Relaxed structures from a DFT study of the coincidence interface of W(110) with Al-terminated α-Al2O3(0001)

They can include metastable forms and reference structures, such as a clean host or a free molecule. Learned potentials proposed many of the starting structures, and made any amorphous part.

A slab (Al32O48W49), relaxed in r2SCAN with the first 129 atoms held:
129
Lattice="6.4035 5.1748 0 -5.4887 7.7622 0 0 0 29.9488" pbc="T T F"
W 4.555 6.683 6.091
W -0.02 11.862 6.085
W 0.893 1.504 6.091
W -2.765 4.084 6.089
W -0.022 4.087 6.095
W 2.725 4.102 6.087
W -3.683 6.676 6.087
W -0.936 6.673 6.09
W 1.813 6.68 6.087
W -1.849 9.269 6.083
W 0.901 9.261 6.087
W 3.634 5.383 8.249
W -2.767 7.97 8.242
W -0.013 7.972 8.233
W -0.939 10.56 8.233
W 1.813 10.564 8.236
W -0.023 0.22 8.253
W -0.935 2.801 8.259
W 1.798 2.794 8.252
W -1.85 5.378 8.254
W 0.892 5.381 8.261
W 2.732 7.969 8.261
W 0.89 1.524 10.524
W -2.768 4.088 10.514
W -0.025 4.09 10.534
W 2.707 4.062 10.473
W -3.679 6.686 10.486
W -0.941 6.663 10.476
W 1.798 6.68 10.507
W 4.562 6.692 10.525
W -1.846 9.252 10.45
W 0.899 9.274 10.457
W -0.008 11.865 10.477
W 3.553 5.319 12.609
W -0.948 10.559 12.645
W -2.776 7.985 12.703
W -0.002 7.97 12.659
W 1.858 10.614 12.707
W -0.045 0.193 12.806
W -0.977 2.76 12.844
W 1.793 2.802 12.808
W 0.874 5.322 12.787
W -1.816 5.376 12.754
W 2.728 8.007 12.814
W 4.087 6.463 14.721
W 0.879 9.228 14.702
W -0.215 11.795 14.747
W -0.792 6.698 14.755
Al -1.828 9.307 14.8
W -3.372 6.756 14.908
Al 0.449 1.501 15.21
Al -2.604 3.821 15.412
Al 1.69 4.461 15.44
O 2.509 10.119 16.023
O 3.452 4.757 16.193
O 0.708 5.829 16.299
O -3.968 8.121 16.308
O 1.077 2.92 16.376
O 3.048 7.351 16.373
O -0.926 1.387 16.466
O 0.683 8.493 16.54
O -1.902 9.838 16.485
O -1.301 4.004 16.593
O -1.918 6.597 16.59
O 0.25 11.233 16.595
Al 2.12 1.727 17.385
Al -0.699 5.459 17.414
Al 3.985 6.147 17.419
Al 1.258 9.999 17.41
Al 1.482 7.221 17.527
Al -0.397 2.796 17.655
Al -1.212 11.1 17.676
Al -2.964 6.735 18.033
O 0.699 1.501 18.628
O 2.687 3.097 18.621
O 0.211 4.345 18.634
O 4.781 4.974 18.611
O 2.495 5.982 18.569
O -0.08 6.91 18.601
O 2.101 8.895 18.63
O 1.826 11.483 18.617
O 4.509 7.542 18.685
O -2.497 8.316 18.682
O -0.188 9.881 18.701
O -2.069 5.35 18.78
Al 1.826 4.472 19.469
Al -0.844 8.343 19.489
Al 3.666 8.941 19.526
Al 0.908 12.894 19.46
Al 2.095 1.719 19.973
Al -0.644 5.564 19.992
Al 3.912 6.216 19.967
Al 1.191 10.094 19.982
O 1.239 3.094 20.834
O 3.231 4.691 20.801
O 5.513 6.322 20.843
O -1.496 6.973 20.841
O 3.065 7.599 20.846
O -4.073 7.922 20.799
O 0.506 8.554 20.827
O 0.338 11.501 20.817
O -1.338 4.024 20.851
O 0.945 5.687 20.852
O -1.807 9.583 20.877
O 2.753 10.211 20.907
Al -0.303 2.772 21.849
Al -1.212 11.185 21.834
Al -3.041 6.663 21.865
Al 1.53 7.3 21.862
Al -2.741 3.876 22.139
Al 1.826 4.52 22.097
Al -0.916 8.408 22.11
Al 0.915 12.93 22.085
O 0.516 1.506 22.953
O -1.765 2.634 23.002
O 2.811 3.302 22.984
O 0.317 4.185 23.004
O 4.891 4.83 22.983
O -2.23 5.393 22.998
O 2.338 6.028 22.975
O -4.511 6.541 22.991
O 0.061 7.173 22.994
O -2.426 8.07 23.008
O 2.148 8.706 23.025
O -0.391 9.923 22.963
Al 3.998 6.252 23.144
Al -3.313 9.504 23.121
Al 1.27 10.148 23.124
Al -0.568 5.614 23.167

A slab (Al32O48W46), relaxed in r2SCAN with the first 126 atoms held:
126
Lattice="6.4035 5.1748 0 -5.4887 7.7622 0 0 0 29.9488" pbc="T T F"
W 5.079 5.657 6.512
W 0.512 10.837 6.513
W 0.512 3.075 6.514
W 3.256 3.078 6.514
W -3.148 5.668 6.505
W -0.406 5.66 6.507
W 2.334 5.652 6.511
W 1.424 8.246 6.507
W 4.173 8.25 6.51
W -4.065 8.253 6.515
W -1.321 8.253 6.512
W -0.405 1.78 8.676
W -1.323 4.362 8.665
W 1.427 4.363 8.679
W 4.168 4.367 8.686
W 3.259 6.948 8.669
W -2.238 6.957 8.669
W 0.51 6.956 8.662
W -3.154 9.548 8.682
W -0.417 9.548 8.669
W 2.338 9.542 8.663
W 1.42 12.138 8.671
W 0.493 3.067 10.931
W -3.147 5.678 10.903
W -0.398 5.656 10.903
W 2.35 5.659 10.932
W -1.337 8.245 10.912
W 1.411 8.249 10.865
W 4.157 8.224 10.901
W -4.053 8.274 10.927
W 0.523 10.84 10.908
W 3.254 3.086 10.976
W 5.092 5.649 10.957
W -0.375 1.778 13.127
W -1.342 4.329 13.105
W -2.207 6.942 13.143
W 3.277 6.896 13.1
W 0.521 6.984 13.083
W -0.428 9.537 13.142
W 2.376 9.47 13.071
W 1.436 12.137 13.14
W 4.182 4.332 13.214
W 1.425 4.415 13.212
W -3.149 9.546 13.159
W -0.336 5.578 15.046
W 1.122 10.387 15.074
Al -2.625 3.953 15.811
Al -0.915 8.55 15.812
Al 0.041 0.183 15.894
Al 2.08 4.62 15.931
O 0.014 7.138 16.499
O 2.113 9.063 16.544
O 0.71 1.653 16.558
O -1.785 2.625 16.569
O 2.836 3.211 16.59
O 4.876 5.056 16.608
O -1.951 5.491 16.576
O 2.549 6.19 16.582
O -4.574 6.473 16.583
O -2.452 8.278 16.569
O 0.366 4.505 16.67
O -0.165 9.999 16.677
Al 1.577 7.434 17.429
Al -0.252 2.884 17.454
Al 4.318 3.578 17.506
Al -2.981 6.798 17.45
Al 2.21 1.797 17.691
Al 4.035 6.343 17.702
Al -0.565 5.627 17.974
Al 1.272 10.166 17.977
O -0.833 1.494 18.736
O 1.174 3.062 18.733
O 3.479 4.722 18.748
O -3.538 5.355 18.742
O 2.988 7.614 18.719
O -3.85 7.926 18.709
O 0.716 8.57 18.73
O -1.736 9.889 18.744
O -1.099 4.058 18.762
O 1.008 6.024 18.765
O -1.571 6.937 18.765
O 0.266 11.464 18.793
Al 0.03 0.107 19.586
Al -2.708 3.932 19.614
Al 1.877 4.594 19.592
Al -0.904 8.501 19.609
Al -0.214 2.837 20.047
Al -2.979 6.728 20.061
Al 1.608 7.358 20.052
Al -1.145 11.26 20.071
O 0.631 1.45 20.925
O 0.466 4.379 20.914
O 5.039 5.031 20.924
O -2.118 5.336 20.936
O 2.46 5.984 20.937
O -2.287 8.259 20.92
O 2.288 8.906 20.912
O -0.287 9.86 20.934
O -1.812 2.737 20.953
O 2.762 3.381 20.963
O -4.552 6.61 20.967
O 0.018 7.264 20.96
Al 2.171 1.762 21.944
Al -0.571 5.641 21.946
Al 4.005 6.29 21.942
Al 1.255 10.168 21.953
Al -2.699 3.896 22.21
Al 1.874 4.543 22.205
Al -5.447 7.774 22.205
Al -0.871 8.42 22.212
O 1.362 3.028 23.069
O -1.186 4.232 23.099
O 3.386 4.881 23.102
O 0.893 5.769 23.087
O 5.47 6.42 23.084
O -1.386 6.907 23.072
O 3.192 7.557 23.068
O -3.934 8.116 23.098
O 0.643 8.759 23.102
O -1.85 9.652 23.086
O 2.722 10.295 23.09
O 0.444 11.436 23.074
Al -0.298 2.803 23.235
Al -3.048 6.683 23.221
Al 1.532 7.328 23.223
Al -1.217 11.213 23.239

A slab (Al32O48W46), relaxed in r2SCAN with the first 126 atoms held:
126
Lattice="6.4035 5.1748 0 -5.4887 7.7622 0 0 0 29.9488" pbc="T T F"
W 4.302 4.639 6.637
W -0.274 9.821 6.632
W -0.279 2.046 6.638
W 2.469 2.058 6.631
W -1.185 4.635 6.631
W 1.561 4.646 6.632
W -4.848 7.226 6.631
W -2.102 7.233 6.627
W 0.642 7.228 6.63
W 3.381 7.216 6.629
W 2.468 9.804 6.631
W -2.103 3.342 8.794
W 0.641 3.341 8.797
W 3.382 3.347 8.801
W -3.026 5.941 8.789
W -0.274 5.927 8.782
W 2.476 5.929 8.801
W 5.215 5.93 8.802
W -3.937 8.524 8.794
W -1.191 8.519 8.781
W 1.563 8.521 8.787
W 0.635 11.116 8.793
W 2.476 2.056 11.048
W -1.2 4.62 11.011
W -2.114 7.21 11.018
W 0.645 7.219 11.008
W -0.267 9.82 11.009
W 2.479 9.845 11.028
W -0.279 2.049 11.057
W 1.553 4.626 11.055
W 4.295 4.642 11.093
W 3.412 7.198 11.056
W -4.866 7.271 11.065
W 0.655 3.326 13.225
W -2.072 3.369 13.207
W -0.301 5.91 13.192
W -3.926 8.503 13.226
W -1.177 8.505 13.209
W 1.613 8.545 13.195
W 3.364 3.357 13.271
W -3.041 5.91 13.265
W 2.457 5.913 13.305
W 0.614 11.129 13.25
W 5.187 6.051 13.747
W 0.783 7.227 15.154
W -0.112 9.664 15.257
Al -2.163 7.908 15.581
Al 1.189 12.443 15.697
O 5.402 5.994 15.757
Al 1.958 4.325 15.926
Al -2.571 3.823 15.994
O -1.728 9.563 16.532
O 1.113 5.815 16.649
O -3.737 7.866 16.592
O 1.252 2.883 16.711
O -3.479 5.183 16.719
O -1.441 6.751 16.691
O 3.164 7.449 16.692
O 0.396 11.17 16.707
O -1.003 3.993 16.787
O 3.486 4.502 16.763
O 0.856 8.544 16.793
Al 4.135 6.067 17.315
Al -0.451 5.542 17.56
Al -3.231 9.431 17.566
Al 1.468 10.032 17.683
Al -2.862 6.583 17.92
Al -1.064 11.184 17.926
Al -0.086 2.938 17.982
Al 1.775 7.311 17.993
O 5.059 5.049 18.679
O 0.861 1.495 18.807
O -1.634 2.42 18.801
O 2.758 6.011 18.841
O -4.425 6.301 18.848
O 0.166 6.956 18.845
O -2.349 8.24 18.805
O 2.891 3.03 18.853
O 0.466 4.432 18.867
O -1.832 5.383 18.901
O 2.277 8.891 18.907
O -0.027 9.905 18.874
Al -2.493 3.825 19.708
Al 2.081 4.485 19.699
Al -5.279 7.716 19.668
Al -0.721 8.351 19.666
Al 4.152 6.267 20.07
Al -3.189 9.464 20.148
Al -0.42 5.615 20.165
Al 1.382 10.111 20.208
O -0.683 1.164 21.015
O 1.455 3.103 21.016
O -1.112 4.062 21.019
O 3.47 4.706 20.978
O -1.291 6.991 21.032
O 3.305 7.63 21.02
O -3.874 7.935 20.997
O 0.702 8.579 21.025
O 0.526 11.522 21.006
O -3.427 5.062 21.082
O 1.163 5.715 21.066
O -1.607 9.574 21.054
Al -0.085 2.801 22.031
Al -2.833 6.675 22.045
Al 1.748 7.324 22.04
Al -1.006 11.205 22.028
Al -2.528 3.902 22.312
Al 2.044 4.551 22.296
Al -5.281 7.774 22.279
Al -0.704 8.418 22.298
O 0.723 1.527 23.138
O -1.544 2.668 23.175
O 3.021 3.317 23.165
O 0.534 4.205 23.193
O 5.102 4.85 23.175
O -2.015 5.413 23.178
O 2.56 6.057 23.161
O -4.307 6.548 23.174
O 0.278 7.196 23.189
O -2.22 8.085 23.195
O 2.363 8.729 23.203
O -0.188 9.94 23.153
Al -0.353 5.636 23.341
Al 4.221 6.284 23.291
Al -3.105 9.518 23.3
Al 1.472 10.159 23.341

A slab (Al32O48W46), relaxed in r2SCAN with the first 126 atoms held:
126
Lattice="6.4035 5.1748 0 -5.4887 7.7622 0 0 0 29.9488" pbc="T T F"
W 4.592 4.665 6.616
W 0.02 9.846 6.618
W 0.016 2.081 6.616
W -0.894 4.667 6.615
W 1.85 4.672 6.617
W 3.673 7.244 6.612
W -4.556 7.259 6.616
W -1.807 7.266 6.617
W 0.933 7.255 6.617
W 2.758 9.833 6.618
W -2.719 9.857 6.614
W -1.809 3.375 8.777
W 0.938 3.373 8.778
W 3.674 3.373 8.785
W -2.726 5.963 8.772
W 0.022 5.959 8.776
W 2.765 5.962 8.784
W 5.505 5.96 8.779
W -3.644 8.549 8.778
W -0.899 8.547 8.775
W 1.852 8.551 8.774
W 0.928 11.141 8.777
W 0.015 2.076 11.02
W -0.897 4.646 11.012
W 1.849 4.658 11.045
W -1.816 7.232 11.013
W 0.933 7.248 11.022
W -4.55 7.278 11.021
W 3.681 7.255 11.027
W -2.718 9.845 11.041
W 0.031 9.844 11.017
W 2.768 9.866 11.021
W 4.589 4.671 11.052
W 0.966 3.338 13.23
W -1.765 3.393 13.19
W -2.72 5.941 13.216
W 0.031 5.938 13.229
W 5.496 5.978 13.223
W -3.663 8.496 13.212
W -0.92 8.489 13.229
W 3.661 3.378 13.27
W 2.747 5.957 13.286
W 1.924 8.618 13.25
W 0.902 11.161 13.269
W 1.064 7.343 15.227
W -0.011 9.693 15.258
Al -2.098 7.959 15.644
Al 0.986 12.813 15.918
Al 1.94 4.384 15.969
Al 3.662 9.002 15.999
O -1.718 9.6 16.521
O -0.824 1.22 16.613
O 1.263 2.915 16.647
O 1.016 5.809 16.645
O 2.951 7.437 16.641
O -3.731 7.917 16.553
O -1.128 3.955 16.672
O 3.498 4.602 16.724
O -3.576 5.182 16.738
O -1.515 6.711 16.705
O 0.356 11.262 16.696
O 0.756 8.566 16.865
Al -0.544 5.449 17.533
Al 4.036 6.15 17.493
Al -3.255 9.463 17.566
Al -0.25 2.707 17.725
Al 1.387 10.083 17.727
Al -2.926 6.59 17.918
Al -1.123 11.218 17.93
Al 1.631 7.321 18.088
O 0.806 1.47 18.797
O 2.818 3.035 18.822
O 0.338 4.353 18.793
O 4.917 4.998 18.83
O 4.61 7.56 18.78
O -2.41 8.24 18.801
O -1.934 5.345 18.885
O 2.632 5.997 18.858
O 0.054 6.938 18.876
O 2.183 8.892 18.935
O -0.101 9.921 18.886
O 1.906 11.496 18.857
Al -2.571 3.787 19.709
Al 1.926 4.434 19.677
Al -5.367 7.721 19.69
Al -0.812 8.35 19.69
Al -0.532 5.583 20.145
Al 4.039 6.205 20.13
Al -3.289 9.441 20.142
Al 1.292 10.101 20.241
O -0.777 1.153 21.034
O 1.353 3.074 21.004
O -1.216 4.031 21.016
O 3.348 4.67 20.999
O -1.393 6.964 21.04
O 3.199 7.598 21.034
O -3.968 7.921 21.012
O 0.605 8.561 21.035
O -1.699 9.554 21.048
O 0.441 11.5 21.048
O -3.522 5.047 21.102
O 1.049 5.676 21.054
Al -0.187 2.769 22.029
Al 1.645 7.298 22.05
Al -1.107 11.181 22.042
Al -2.929 6.652 22.059
Al -2.629 3.878 22.323
Al 1.943 4.519 22.288
Al -5.38 7.749 22.302
Al -0.805 8.394 22.309
O 0.621 1.504 23.154
O -1.648 2.642 23.183
O 2.916 3.287 23.171
O 0.434 4.173 23.184
O 4.996 4.832 23.192
O -2.111 5.386 23.189
O 2.452 6.027 23.164
O -4.401 6.529 23.2
O 0.179 7.169 23.191
O -2.317 8.064 23.205
O 2.261 8.706 23.213
O -0.289 9.915 23.166
Al -0.448 5.606 23.329
Al 4.111 6.262 23.322
Al -3.208 9.492 23.325
Al 1.373 10.14 23.352

A slab (Al32O48W47), relaxed in r2SCAN with the first 127 atoms held:
127
Lattice="6.4035 5.1748 0 -5.4887 7.7622 0 0 0 29.9488" pbc="T T F"
W 1.758 2.837 6.382
W -2.815 8.014 6.384
W -0.07 0.252 6.388
W -0.983 2.844 6.386
W -1.9 5.433 6.39
W 0.84 5.425 6.388
W 3.589 5.429 6.384
W -0.07 8.019 6.384
W 2.677 8.025 6.39
W -0.985 10.6 6.386
W 1.762 10.608 6.382
W 0.848 1.551 8.547
W -2.818 4.133 8.546
W -0.068 4.14 8.547
W 2.677 4.137 8.546
W -0.985 6.725 8.547
W 1.755 6.724 8.545
W 4.504 6.722 8.541
W -1.899 9.307 8.544
W -0.06 11.899 8.54
W -3.724 6.719 8.554
W 0.84 9.313 8.557
W -0.061 0.27 10.781
W -0.99 2.844 10.796
W 1.761 2.835 10.793
W -1.889 5.426 10.797
W 0.851 5.448 10.8
W 3.604 5.424 10.766
W -2.818 8.003 10.802
W -0.068 8.038 10.802
W 2.664 8.001 10.79
W -1.002 10.61 10.787
W 1.76 10.608 10.819
W 0.845 1.572 13.019
W -2.876 4.074 13.016
W -0.029 4.171 13.039
W 2.681 4.194 13.026
W -1.023 6.697 13.047
W 1.726 6.73 12.991
W 4.495 6.717 13.001
W -3.701 6.752 13.025
W -1.897 9.342 13.024
W 0.791 9.299 13.039
W 0.011 11.929 13.013
W -0.891 2.892 15.011
W -1.964 5.236 15.045
W -1.327 11.015 14.965
Al 2.355 8.631 15.454
Al 1.656 4.467 15.735
Al -0.954 8.229 15.653
Al 0.87 12.799 15.687
O 5.441 6.451 16.44
O 0.697 8.545 16.424
O 2.688 10.275 16.393
O 1.007 2.909 16.499
O 3.329 4.51 16.537
O -1.614 6.754 16.546
O 2.904 7.35 16.528
O -3.993 7.837 16.539
O -1.822 9.632 16.517
O 0.872 5.797 16.591
O 0.142 11.325 16.567
O -1.224 4.042 16.701
Al -3.446 9.366 17.338
Al 3.908 6.134 17.36
Al 1.181 10.067 17.429
Al -0.595 5.542 17.553
Al -3.123 6.66 17.72
Al 1.491 7.219 17.728
Al -0.346 2.798 17.884
Al 4.209 3.403 17.875
O 0.652 1.475 18.703
O 2.629 3.041 18.693
O 4.771 5.002 18.674
O -2.089 5.389 18.73
O 2.508 5.973 18.709
O -0.069 6.951 18.706
O 4.484 7.568 18.705
O -2.558 8.234 18.659
O 2.011 8.873 18.662
O -0.254 9.869 18.707
O 1.739 11.441 18.667
O 0.193 4.355 18.785
Al -0.955 8.327 19.548
Al 3.62 8.991 19.519
Al 0.893 12.853 19.539
Al 1.818 4.459 19.583
Al 2.056 1.686 19.987
Al 3.89 6.231 19.997
Al 1.142 10.075 20.014
Al -0.698 5.563 20.073
O 1.213 3.069 20.904
O -1.381 4.025 20.88
O 3.206 4.679 20.876
O 0.902 5.683 20.94
O 5.474 6.322 20.907
O -1.542 6.966 20.892
O 3.028 7.605 20.886
O -4.118 7.906 20.853
O 0.453 8.554 20.875
O -1.848 9.555 20.899
O 2.725 10.201 20.905
O 0.289 11.481 20.865
Al -0.34 2.766 21.904
Al -3.088 6.649 21.895
Al 1.49 7.294 21.908
Al -1.253 11.177 21.894
Al 6.362 5.163 22.147
Al 1.791 4.517 22.182
Al -0.956 8.394 22.16
Al 3.615 9.037 22.151
O 0.469 1.496 23.021
O -1.807 2.639 23.041
O 2.774 3.286 23.047
O 4.854 4.82 23.044
O -2.274 5.381 23.017
O 2.305 6.03 23.04
O -4.554 6.52 23.027
O -2.473 8.059 23.046
O -0.443 9.911 23.016
O 0.274 4.177 23.069
O 0.019 7.166 23.051
O 2.105 8.705 23.055
Al 2.129 1.729 23.168
Al -0.616 5.607 23.215
Al 3.968 6.252 23.182
Al 1.218 10.135 23.183

A slab (Al32O48W47), relaxed in r2SCAN with the first 127 atoms held:
127
Lattice="6.4035 5.1748 0 -5.4887 7.7622 0 0 0 29.9488" pbc="T T F"
W 4.42 6.423 6.377
W -0.152 11.6 6.368
W 0.758 1.238 6.372
W -0.157 3.833 6.372
W 2.597 3.849 6.376
W -3.813 6.41 6.37
W -1.062 6.427 6.37
W 1.685 6.436 6.368
W -1.978 9.02 6.363
W 0.763 9.014 6.369
W 3.501 8.998 6.37
W -1.07 2.544 8.534
W 1.675 2.545 8.527
W -1.983 5.125 8.53
W 0.762 5.128 8.534
W 3.504 5.128 8.534
W 6.25 5.134 8.53
W -2.898 7.716 8.526
W -0.149 7.713 8.521
W 2.591 7.714 8.546
W -1.065 10.303 8.527
W 1.68 10.31 8.529
W -1.071 6.411 10.747
W 0.763 1.271 10.778
W -0.145 3.85 10.782
W 2.581 3.819 10.78
W -3.812 6.438 10.77
W 1.677 6.414 10.802
W 4.426 6.424 10.804
W -1.984 8.999 10.756
W 0.775 9.015 10.777
W 3.513 9.012 10.793
W -0.159 11.603 10.782
W -2.892 7.741 12.94
W 1.681 2.531 12.967
W -1.09 2.559 13.038
W 0.736 5.08 12.981
W -1.974 5.157 12.959
W 6.286 5.163 13.029
W -0.15 7.696 12.957
W -1.068 10.291 12.986
W 1.705 10.3 13.028
W 3.445 5.058 13.057
W 2.618 7.72 13.13
W 4.371 6.297 15.027
W 0.661 8.997 14.97
W -0.048 11.622 15.065
Al -1.365 7.023 15.361
Al -4.252 8.126 15.459
Al -2.7 3.989 15.594
Al 1.951 4.584 15.788
O -2.579 8.084 16.306
O -2.017 5.557 16.394
O -4.605 6.54 16.428
O 0.067 7.138 16.441
O 0.768 1.676 16.532
O -1.818 2.636 16.482
O 0.353 4.452 16.548
O 2.634 6.143 16.543
O 2.123 8.966 16.531
O 2.815 3.238 16.561
O -0.145 10.134 16.558
O 4.842 5.056 16.66
Al -0.226 2.921 17.339
Al -3.086 6.719 17.443
Al 1.572 7.395 17.401
Al 4.251 3.512 17.552
Al 2.188 1.821 17.688
Al -0.514 5.62 17.702
Al 1.25 10.193 17.79
Al 3.997 6.267 17.904
O -1.116 4.063 18.633
O -1.58 6.912 18.641
O -0.829 1.481 18.705
O 1.168 3.055 18.717
O -3.579 5.352 18.653
O 1.018 6.017 18.677
O 2.996 7.589 18.709
O -3.837 7.936 18.666
O 0.725 8.587 18.662
O -1.752 9.85 18.675
O 3.461 4.697 18.779
O 0.242 11.454 18.751
Al 0.044 0.081 19.535
Al -2.701 3.962 19.532
Al -0.892 8.455 19.5
Al 1.825 4.593 19.559
Al -0.226 2.826 19.977
Al -2.961 6.737 20.003
Al 1.603 7.374 20.004
Al -1.135 11.254 20.079
O -2.279 8.258 20.849
O 0.627 1.448 20.883
O -1.811 2.738 20.895
O 2.759 3.367 20.937
O 0.454 4.375 20.862
O 5.037 5.032 20.888
O -2.118 5.333 20.851
O 2.447 5.985 20.896
O -4.55 6.615 20.9
O 0.01 7.256 20.88
O 2.291 8.914 20.851
O -0.287 9.851 20.886
Al 2.17 1.761 21.896
Al -0.575 5.641 21.876
Al 3.999 6.287 21.903
Al 1.259 10.169 21.889
Al -2.704 3.894 22.139
Al -0.868 8.425 22.133
Al 1.87 4.538 22.169
Al -5.446 7.779 22.156
O 1.356 3.026 23.03
O -1.193 4.238 23.031
O 0.885 5.77 23.034
O 5.466 6.42 23.041
O -1.385 6.909 22.995
O 3.191 7.56 23.015
O -3.932 8.113 23.047
O 0.644 8.754 23.035
O -1.847 9.644 23.036
O 2.726 10.299 23.023
O 0.444 11.434 23.017
O 3.383 4.877 23.065
Al -0.307 2.807 23.171
Al -3.043 6.683 23.175
Al 1.531 7.325 23.179
Al -1.217 11.206 23.203

A slab (Al32O48W48), relaxed in r2SCAN with the first 128 atoms held:
128
Lattice="6.4035 5.1748 0 -5.4887 7.7622 0 0 0 29.9488" pbc="T T F"
W 4.561 6.207 6.322
W -0.011 11.386 6.322
W 0.901 1.035 6.321
W -0.008 3.62 6.319
W 2.738 3.631 6.323
W -3.674 6.208 6.317
W -0.924 6.213 6.322
W 1.823 6.214 6.317
W -1.838 8.806 6.316
W 0.91 8.8 6.319
W 3.65 8.79 6.318
W -0.927 2.332 8.48
W 1.824 2.328 8.483
W -1.847 4.907 8.471
W 0.909 4.912 8.482
W 3.647 4.913 8.484
W -2.756 7.501 8.482
W -0.009 7.505 8.466
W 2.732 7.5 8.488
W -0.927 10.088 8.479
W 1.822 10.098 8.477
W 0.903 12.681 8.48
W 0.91 1.057 10.722
W -0.013 3.617 10.709
W 2.731 3.61 10.735
W -3.664 6.222 10.737
W -0.914 6.187 10.679
W 1.817 6.207 10.741
W 4.565 6.212 10.749
W -1.837 8.773 10.737
W 0.904 8.814 10.713
W 3.639 8.785 10.734
W -0.012 11.398 10.726
W -1.874 4.913 12.941
W -0.004 7.458 12.865
W 0.953 12.718 12.947
W -0.93 2.337 12.958
W 1.854 2.286 12.986
W 0.913 4.811 12.988
W 3.603 4.909 13
W -2.724 7.485 12.951
W 2.73 7.519 13.02
W -0.901 10.136 12.967
W 1.807 10.077 12.992
W -0.543 5.936 14.903
W 4.484 6.182 14.975
W 0.596 8.721 14.985
W 0.119 11.571 15.029
Al -2.039 9.602 15.254
Al -4.359 8.207 15.417
Al -2.697 3.996 15.531
Al 1.962 4.608 15.613
O -1.825 2.614 16.439
O 2.847 3.173 16.444
O -4.545 6.541 16.419
O 0.163 7.157 16.416
O -2.641 8.33 16.421
O 0.334 4.527 16.512
O -1.967 5.503 16.513
O 2.663 6.09 16.524
O 2.135 8.952 16.507
O -0.173 10.078 16.543
O 0.707 1.705 16.583
O 4.884 4.992 16.67
Al -0.279 2.956 17.315
Al -3 6.764 17.352
Al 1.654 7.376 17.407
Al 4.267 3.509 17.548
Al 2.096 1.754 17.804
Al -0.546 5.629 17.82
Al 4.031 6.242 17.844
Al 1.294 10.184 17.753
O -3.554 5.359 18.647
O -1.567 6.949 18.643
O -0.836 1.467 18.72
O 1.157 3.08 18.7
O -1.11 4.047 18.658
O 1.021 6.007 18.69
O 3.017 7.564 18.703
O -3.853 7.91 18.686
O 0.744 8.576 18.655
O -1.776 9.858 18.68
O 0.248 11.419 18.745
O 3.454 4.672 18.751
Al 0.022 0.052 19.536
Al -2.715 3.956 19.529
Al -0.875 8.472 19.506
Al 1.837 4.59 19.573
Al -0.236 2.81 19.977
Al -2.976 6.725 19.978
Al 1.604 7.365 20.001
Al -1.144 11.236 20.069
O -2.118 5.329 20.845
O -2.284 8.247 20.847
O 2.29 8.902 20.846
O 0.624 1.439 20.881
O -1.814 2.725 20.903
O 2.751 3.358 20.931
O 0.451 4.363 20.865
O 5.03 5.011 20.882
O 2.448 5.97 20.891
O -4.556 6.599 20.903
O 0.013 7.247 20.882
O -0.291 9.835 20.877
Al -0.578 5.63 21.876
Al 3.995 6.274 21.9
Al -3.323 9.507 21.896
Al 1.255 10.156 21.886
Al -2.706 3.879 22.139
Al -0.875 8.41 22.132
Al 1.864 4.522 22.174
Al -5.45 7.763 22.154
O 1.351 3.01 23.03
O -1.197 4.226 23.031
O 0.882 5.758 23.034
O 5.46 6.403 23.036
O -1.388 6.896 22.994
O 3.184 7.545 23.013
O -3.936 8.099 23.045
O 0.639 8.743 23.031
O -1.851 9.633 23.032
O 2.722 10.283 23.018
O 0.439 11.419 23.015
O 3.379 4.862 23.063
Al -0.313 2.792 23.159
Al -3.047 6.668 23.155
Al 1.524 7.314 23.178
Al -1.22 11.193 23.207
